Relaxed structures: P63/mmc Cr2AlC(10-10) on P-4m2 CdZnTe2(100) [zincblende (110)]

3 cells of Cr2AlC(10-10) on 4 of CdZnTe2(100), with [1-210] along [010]; the film is strained by +4.6% and +1.2% in the plane and −0.8% along its normal. The learned potential PET-MAD placed the film on the substrate, for up to three pairs of terminations. DFT then relaxed up to 6 Å on each side of the interface, with the rest of the substrate held and the rest of the film rigid, and the same atoms of each slab alone.

The interface (30 Al, 30 C, 20 Cd, 60 Cr, 40 Te and 20 Zn atoms), relaxed in r2SCAN+rVV10:
200
Lattice="8.861 0 0 0 12.7613 0 0 0 48" pbc="T T F"
Te 4.429 1.645 7.081
Te 8.859 1.645 7.081
Te 4.429 8.025 7.081
Te 8.859 8.025 7.081
Zn 2.212 2.778 7.87
Zn 6.643 2.778 7.87
Zn 2.212 9.159 7.87
Zn 6.643 9.159 7.87
Cd 0.002 0.088 9.425
Cd 4.432 0.088 9.425
Cd 0.002 6.468 9.425
Cd 4.432 6.468 9.425
Te 2.215 4.718 9.595
Te 6.645 4.718 9.595
Te 2.215 11.098 9.595
Te 6.645 11.098 9.595
Te 0 1.727 11.75
Te 4.431 1.727 11.75
Zn 2.215 3.19 11.75
Zn 6.646 3.19 11.75
Te 0 8.108 11.75
Te 4.431 8.108 11.75
Zn 2.215 9.571 11.75
Zn 6.646 9.571 11.75
Cd 0 0 13.965
Cd 4.431 0 13.965
Te 2.215 4.653 13.965
Te 6.646 4.653 13.965
Cd 0 6.381 13.965
Cd 4.431 6.381 13.965
Te 2.215 11.034 13.965
Te 6.646 11.034 13.965
Te 0 1.727 16.18
Te 4.431 1.727 16.18
Zn 2.215 3.19 16.18
Zn 6.646 3.19 16.18
Te 0 8.108 16.18
Te 4.431 8.108 16.18
Zn 2.215 9.571 16.18
Zn 6.646 9.571 16.18
Cd 0 0 18.395
Cd 4.431 0 18.395
Te 2.215 4.653 18.395
Te 6.646 4.653 18.395
Cd 0 6.381 18.395
Cd 4.431 6.381 18.395
Te 2.215 11.034 18.395
Te 6.646 11.034 18.395
Te 0 1.727 20.611
Te 4.431 1.727 20.611
Zn 2.215 3.19 20.611
Zn 6.646 3.19 20.611
Te 0 8.108 20.611
Te 4.431 8.108 20.611
Zn 2.215 9.571 20.611
Zn 6.646 9.571 20.611
Cd 8.834 6.198 22.663
Te 2.2 11.213 22.718
Te 2.234 4.575 22.848
Te 6.575 4.586 22.843
Cd 4.399 6.354 22.794
Te 6.716 11.12 22.771
Cd 4.495 0.077 22.929
Cd 8.851 0.224 23.023
Te 0.022 8.042 24.77
Zn 2.088 9.638 24.794
Te 4.375 8.287 24.855
Zn 6.702 9.531 24.88
Zn 2.176 3.094 25.051
Zn 6.745 3.224 25.127
Te 4.481 1.647 25.308
Te 8.855 1.679 25.444
Cd 0.731 6.444 26.939
Cd 4.463 6.515 26.982
Te 1.594 11.179 26.97
Te 6.899 11.175 26.99
Te 7.006 4.928 27.227
Te 2.624 4.414 27.308
Cd 4.244 12.708 27.565
Al 7.11 8.829 28.508
Al 1.261 8.838 28.558
Al 4.205 8.883 28.644
Cd 8.244 2.579 28.836
Cr 8.645 11.057 29.061
Cr 2.676 6.782 29.287
Cr 2.714 11.002 29.344
Cr 5.692 10.988 29.344
Cr 5.732 6.813 29.36
Cr 8.567 6.869 29.417
C 1.19 5.704 29.911
C 4.21 5.711 29.909
C 1.227 12.175 29.872
C 4.202 12.156 29.869
C 7.169 12.16 29.871
C 7.154 5.702 30.004
Cr 5.676 0.363 30.748
Cr 8.619 0.366 30.697
Cr 2.72 0.355 30.759
Cr 5.662 4.74 30.834
Cr 8.621 4.728 30.829
Cr 2.71 4.754 30.773
Al 2.687 8.931 30.905
Al 5.708 8.935 30.917
Al 8.611 8.996 30.858
Al 1.292 2.553 31.384
Al 4.177 2.554 31.352
Al 7.081 2.555 31.464
Cr 1.24 6.81 31.581
Cr 4.179 6.829 31.56
Cr 7.151 6.822 31.637
Cr 4.197 11.048 31.581
Cr 1.24 11.073 31.563
Cr 7.146 11.078 31.563
C 8.621 12.147 32.343
C 2.717 5.737 32.379
C 5.659 5.739 32.393
C 8.63 5.726 32.403
C 2.715 12.144 32.353
C 5.671 12.152 32.351
Cr 1.232 0.434 33.171
Cr 4.193 0.434 33.176
Cr 7.151 0.438 33.175
Cr 1.248 4.683 33.206
Cr 4.185 4.685 33.2
Cr 7.142 4.677 33.22
Al 1.227 8.949 33.246
Al 4.191 8.949 33.254
Al 7.156 8.956 33.258
Al 2.717 2.556 33.881
Al 5.655 2.558 33.893
Al 8.629 2.56 33.87
Cr 2.715 6.816 33.981
Cr 5.665 6.82 33.991
Cr 8.623 6.822 33.993
Cr 2.712 11.082 33.974
Cr 5.671 11.084 33.974
Cr 8.622 11.084 33.988
C 1.238 5.761 34.79
C 4.192 5.761 34.79
C 7.146 5.761 34.79
C 1.237 12.139 34.792
C 4.191 12.139 34.792
C 7.144 12.139 34.792
Cr 2.715 0.438 35.561
Cr 5.669 0.438 35.561
Cr 8.622 0.438 35.561
Cr 2.718 4.702 35.563
Cr 5.672 4.702 35.563
Cr 8.625 4.702 35.563
Al 2.713 8.95 35.627
Al 5.667 8.95 35.627
Al 8.621 8.95 35.627
Al 1.236 2.567 36.3
Al 4.19 2.567 36.3
Al 7.144 2.567 36.3
Cr 1.238 6.853 36.379
Cr 4.192 6.853 36.379
Cr 7.146 6.853 36.379
Cr 1.238 11.049 36.38
Cr 4.192 11.049 36.38
Cr 7.146 11.049 36.38
C 2.717 5.798 37.171
C 5.67 5.798 37.171
C 8.624 5.798 37.171
C 2.715 12.1 37.171
C 5.668 12.1 37.171
C 8.622 12.1 37.171
Cr 1.238 0.422 37.967
Cr 4.192 0.422 37.967
Cr 7.145 0.422 37.967
Cr 1.241 4.717 37.965
Cr 4.195 4.717 37.965
Cr 7.149 4.717 37.965
Al 1.235 8.953 38.141
Al 4.189 8.953 38.141
Al 7.143 8.953 38.141
Al 2.714 2.567 38.641
Al 5.668 2.567 38.641
Al 8.621 2.567 38.641
Cr 2.715 6.742 38.779
Cr 5.669 6.742 38.779
Cr 8.623 6.742 38.779
Cr 2.716 11.159 38.777
Cr 5.669 11.159 38.777
Cr 8.623 11.159 38.777
C 1.236 5.814 39.696
C 4.189 5.814 39.696
C 7.143 5.814 39.696
C 1.239 12.085 39.699
C 4.192 12.085 39.699
C 7.146 12.085 39.699
Cr 2.717 0.508 40.116
Cr 5.671 0.508 40.116
Cr 8.624 0.508 40.116
Cr 2.713 4.625 40.111
Cr 5.667 4.625 40.111
Cr 8.621 4.625 40.111
Al 1.237 2.568 40.963
Al 4.191 2.568 40.963
Al 7.144 2.568 40.963

The strained slab of P63/mmc Cr2AlC(10-10) alone (30 Al, 30 C and 60 Cr atoms), relaxed in r2SCAN+rVV10:
120
Lattice="8.861 0 0 0 12.7613 0 0 0 25.6" pbc="T T F"
Al 1.236 8.949 6.546
Al 4.19 8.949 6.546
Al 7.143 8.949 6.546
Cr 2.714 6.942 7.432
Cr 5.667 6.942 7.433
Cr 8.621 6.942 7.432
Cr 2.712 10.956 7.433
Cr 5.666 10.956 7.433
Cr 8.62 10.956 7.433
C 1.236 5.758 7.855
C 4.19 5.758 7.855
C 7.144 5.758 7.855
C 1.236 12.141 7.856
C 4.189 12.141 7.856
C 7.143 12.141 7.856
Cr 2.713 0.341 8.761
Cr 5.667 0.341 8.761
Cr 8.62 0.341 8.761
Cr 2.713 4.795 8.761
Cr 5.667 4.795 8.761
Cr 8.62 4.796 8.761
Al 2.712 8.949 8.973
Al 5.666 8.949 8.973
Al 8.62 8.949 8.973
Al 1.236 2.569 9.356
Al 4.189 2.569 9.356
Al 7.143 2.569 9.356
Cr 1.236 6.816 9.613
Cr 4.19 6.816 9.613
Cr 7.143 6.816 9.613
Cr 1.237 11.082 9.613
Cr 4.19 11.082 9.613
Cr 7.144 11.082 9.613
C 2.713 5.719 10.386
C 5.667 5.719 10.386
C 8.62 5.719 10.386
C 2.713 12.179 10.386
C 5.667 12.179 10.386
C 8.62 12.179 10.386
Cr 1.236 0.459 11.206
Cr 4.189 0.459 11.206
Cr 7.143 0.459 11.206
Cr 1.237 4.678 11.205
Cr 4.19 4.678 11.205
Cr 7.144 4.678 11.205
Al 1.236 8.949 11.288
Al 4.189 8.949 11.288
Al 7.143 8.949 11.288
Al 2.713 2.569 11.89
Al 5.667 2.569 11.89
Al 8.62 2.569 11.89
Cr 2.713 6.813 11.999
Cr 5.667 6.813 11.999
Cr 8.621 6.813 11.999
Cr 2.713 11.085 11.999
Cr 5.666 11.085 11.999
Cr 8.62 11.085 11.999
C 1.237 5.76 12.803
C 4.19 5.76 12.803
C 7.144 5.76 12.803
C 1.235 12.138 12.805
C 4.189 12.138 12.805
C 7.142 12.138 12.805
Cr 2.713 0.437 13.574
Cr 5.667 0.437 13.574
Cr 8.62 0.437 13.574
Cr 2.716 4.702 13.576
Cr 5.67 4.702 13.576
Cr 8.623 4.702 13.576
Al 2.711 8.949 13.64
Al 5.665 8.949 13.64
Al 8.619 8.949 13.64
Al 1.234 2.567 14.313
Al 4.188 2.567 14.313
Al 7.141 2.567 14.313
Cr 1.236 6.853 14.392
Cr 4.19 6.853 14.392
Cr 7.144 6.853 14.392
Cr 1.236 11.049 14.394
Cr 4.19 11.049 14.394
Cr 7.144 11.049 14.394
C 2.715 5.797 15.185
C 5.668 5.797 15.185
C 8.622 5.797 15.185
C 2.713 12.1 15.184
C 5.666 12.1 15.184
C 8.62 12.1 15.184
Cr 1.236 0.421 15.981
Cr 4.19 0.421 15.981
Cr 7.143 0.421 15.981
Cr 1.239 4.717 15.978
Cr 4.193 4.717 15.978
Cr 7.147 4.717 15.978
Al 1.233 8.952 16.154
Al 4.187 8.952 16.154
Al 7.141 8.952 16.154
Al 2.712 2.567 16.654
Al 5.666 2.567 16.654
Al 8.619 2.567 16.654
Cr 2.713 6.741 16.792
Cr 5.667 6.741 16.792
Cr 8.621 6.741 16.792
Cr 2.714 11.158 16.79
Cr 5.667 11.158 16.79
Cr 8.621 11.158 16.79
C 1.234 5.813 17.709
C 4.187 5.813 17.709
C 7.141 5.813 17.709
C 1.237 12.084 17.712
C 4.19 12.084 17.712
C 7.144 12.084 17.712
Cr 2.715 0.507 18.129
Cr 5.669 0.507 18.129
Cr 8.622 0.507 18.129
Cr 2.711 4.625 18.124
Cr 5.665 4.625 18.124
Cr 8.619 4.625 18.124
Al 1.235 2.567 18.976
Al 4.189 2.567 18.976
Al 7.143 2.567 18.976

The interface (30 Al, 30 C, 20 Cd, 60 Cr, 40 Te and 20 Zn atoms), relaxed in r2SCAN+rVV10:
200
Lattice="8.861 0 0 0 12.7613 0 0 0 48" pbc="T T F"
Te 2.211 4.465 7.133
Te 6.642 4.465 7.133
Te 2.211 10.846 7.133
Te 6.642 10.846 7.133
Cd 4.427 5.92 7.853
Cd 8.857 5.92 7.853
Cd 4.427 12.3 7.853
Cd 8.857 12.3 7.853
Zn 2.213 3.23 9.439
Zn 6.643 3.23 9.439
Zn 2.213 9.61 9.439
Zn 6.643 9.61 9.439
Te 4.428 1.747 9.499
Te 8.858 1.747 9.499
Te 4.428 8.128 9.499
Te 8.858 8.128 9.499
Cd 0 0 11.703
Cd 4.431 0 11.703
Te 2.215 4.653 11.703
Te 6.646 4.653 11.703
Cd 0 6.381 11.703
Cd 4.431 6.381 11.703
Te 2.215 11.034 11.703
Te 6.646 11.034 11.703
Te 0 1.727 13.918
Te 4.431 1.727 13.918
Zn 2.215 3.19 13.918
Zn 6.646 3.19 13.918
Te 0 8.108 13.918
Te 4.431 8.108 13.918
Zn 2.215 9.571 13.918
Zn 6.646 9.571 13.918
Cd 0 0 16.133
Cd 4.431 0 16.133
Te 2.215 4.653 16.133
Te 6.646 4.653 16.133
Cd 0 6.381 16.133
Cd 4.431 6.381 16.133
Te 2.215 11.034 16.133
Te 6.646 11.034 16.133
Te 0 1.727 18.348
Te 4.431 1.727 18.348
Zn 2.215 3.19 18.348
Zn 6.646 3.19 18.348
Te 0 8.108 18.348
Te 4.431 8.108 18.348
Zn 2.215 9.571 18.348
Zn 6.646 9.571 18.348
Cd 0 0 20.564
Cd 4.431 0 20.564
Te 2.215 4.653 20.564
Te 6.646 4.653 20.564
Cd 0 6.381 20.564
Cd 4.431 6.381 20.564
Te 2.215 11.034 20.564
Te 6.646 11.034 20.564
Zn 6.57 9.349 22.627
Te 8.84 1.968 22.655
Zn 2.261 9.43 22.668
Te 4.442 1.744 22.799
Te 0.013 8.011 22.801
Zn 2.276 3.289 22.919
Zn 6.552 3.34 22.926
Te 4.382 7.904 22.948
Cd 0.036 0.043 24.587
Te 6.871 10.941 24.682
Te 2.2 11.105 24.713
Cd 4.592 12.506 24.826
Cd 8.808 6.253 24.983
Te 6.48 4.76 25.305
Te 2.172 4.516 25.382
Cd 4.284 6.544 25.674
Te 8.122 1.647 26.857
Te 4.512 1.691 26.886
Te 4.653 9.063 26.981
Zn 7.518 9.847 27.004
Zn 1.944 9.948 27.032
Te 0.374 7.82 27.327
Zn 1.848 2.873 27.544
Zn 6.45 4.111 28.043
Al 4.753 12.139 28.427
Al 7.711 12.094 28.429
Al 1.835 12.143 28.517
Cr 6.28 1.526 28.907
Cr 0.315 10.066 29.123
Cr 0.356 1.452 29.213
Cr 3.31 1.457 29.202
Cr 3.356 10.077 29.191
Cr 6.146 10.065 29.165
C 1.829 2.661 29.685
C 4.776 2.62 29.762
C 7.745 2.611 29.76
C 4.756 8.892 29.816
C 1.846 8.979 29.768
C 7.663 8.978 29.761
Cr 6.259 3.59 30.524
Cr 0.357 3.589 30.608
Cr 3.291 3.601 30.604
Cr 0.331 7.99 30.555
Cr 3.282 7.978 30.658
Cr 6.243 7.983 30.654
Al 6.241 12.201 30.723
Al 0.319 12.164 30.773
Al 3.318 12.172 30.788
Al 1.802 5.795 31.184
Al 4.766 5.783 31.181
Al 7.735 5.783 31.157
Cr 1.826 1.523 31.417
Cr 4.774 1.542 31.415
Cr 7.732 1.54 31.423
Cr 1.791 10.062 31.414
Cr 4.763 10.06 31.441
Cr 7.737 10.051 31.417
C 0.344 2.619 32.198
C 3.298 2.627 32.197
C 6.252 2.6 32.197
C 0.337 8.971 32.208
C 3.276 8.968 32.222
C 6.256 8.967 32.223
Cr 1.817 3.668 33.016
Cr 4.791 3.668 33.01
Cr 7.712 3.667 33.011
Cr 1.796 7.913 33.028
Cr 4.77 7.917 33.039
Cr 7.739 7.915 33.026
Al 1.816 12.182 33.107
Al 4.779 12.178 33.104
Al 7.713 12.176 33.099
Al 0.336 5.787 33.703
Al 3.295 5.79 33.694
Al 6.248 5.795 33.694
Cr 6.249 1.544 33.828
Cr 0.337 1.551 33.813
Cr 3.297 1.553 33.812
Cr 0.337 10.046 33.817
Cr 3.289 10.045 33.823
Cr 6.25 10.046 33.82
C 1.815 2.606 34.625
C 4.769 2.606 34.625
C 7.723 2.606 34.625
C 1.817 8.989 34.623
C 4.771 8.989 34.623
C 7.724 8.989 34.623
Cr 0.34 3.666 35.395
Cr 3.293 3.666 35.395
Cr 6.247 3.666 35.395
Cr 0.343 7.93 35.397
Cr 3.296 7.93 35.397
Cr 6.25 7.93 35.397
Al 0.338 12.178 35.461
Al 3.292 12.178 35.461
Al 6.245 12.178 35.461
Al 1.815 5.795 36.134
Al 4.768 5.795 36.134
Al 7.722 5.795 36.134
Cr 1.817 1.516 36.214
Cr 4.77 1.516 36.214
Cr 7.724 1.516 36.214
Cr 1.817 10.081 36.213
Cr 4.77 10.081 36.213
Cr 7.724 10.081 36.213
C 0.339 2.567 37.005
C 3.293 2.567 37.005
C 6.247 2.567 37.005
C 0.341 9.026 37.005
C 3.295 9.026 37.005
C 6.249 9.026 37.005
Cr 1.816 3.65 37.801
Cr 4.77 3.65 37.801
Cr 7.724 3.65 37.801
Cr 1.82 7.945 37.798
Cr 4.773 7.945 37.798
Cr 7.727 7.945 37.798
Al 1.814 12.181 37.975
Al 4.767 12.181 37.975
Al 7.721 12.181 37.975
Al 0.339 5.795 38.474
Al 3.292 5.795 38.474
Al 6.246 5.795 38.474
Cr 0.34 1.625 38.61
Cr 3.294 1.625 38.61
Cr 6.248 1.625 38.61
Cr 0.34 9.97 38.613
Cr 3.294 9.97 38.613
Cr 6.247 9.97 38.613
C 1.817 2.551 39.533
C 4.771 2.551 39.533
C 7.724 2.551 39.533
C 1.814 9.042 39.53
C 4.768 9.042 39.53
C 7.721 9.042 39.53
Cr 0.342 3.736 39.95
Cr 3.295 3.736 39.95
Cr 6.249 3.736 39.95
Cr 0.338 7.853 39.945
Cr 3.292 7.853 39.945
Cr 6.245 7.853 39.945
Al 1.815 5.796 40.796
Al 4.769 5.796 40.796
Al 7.723 5.796 40.796
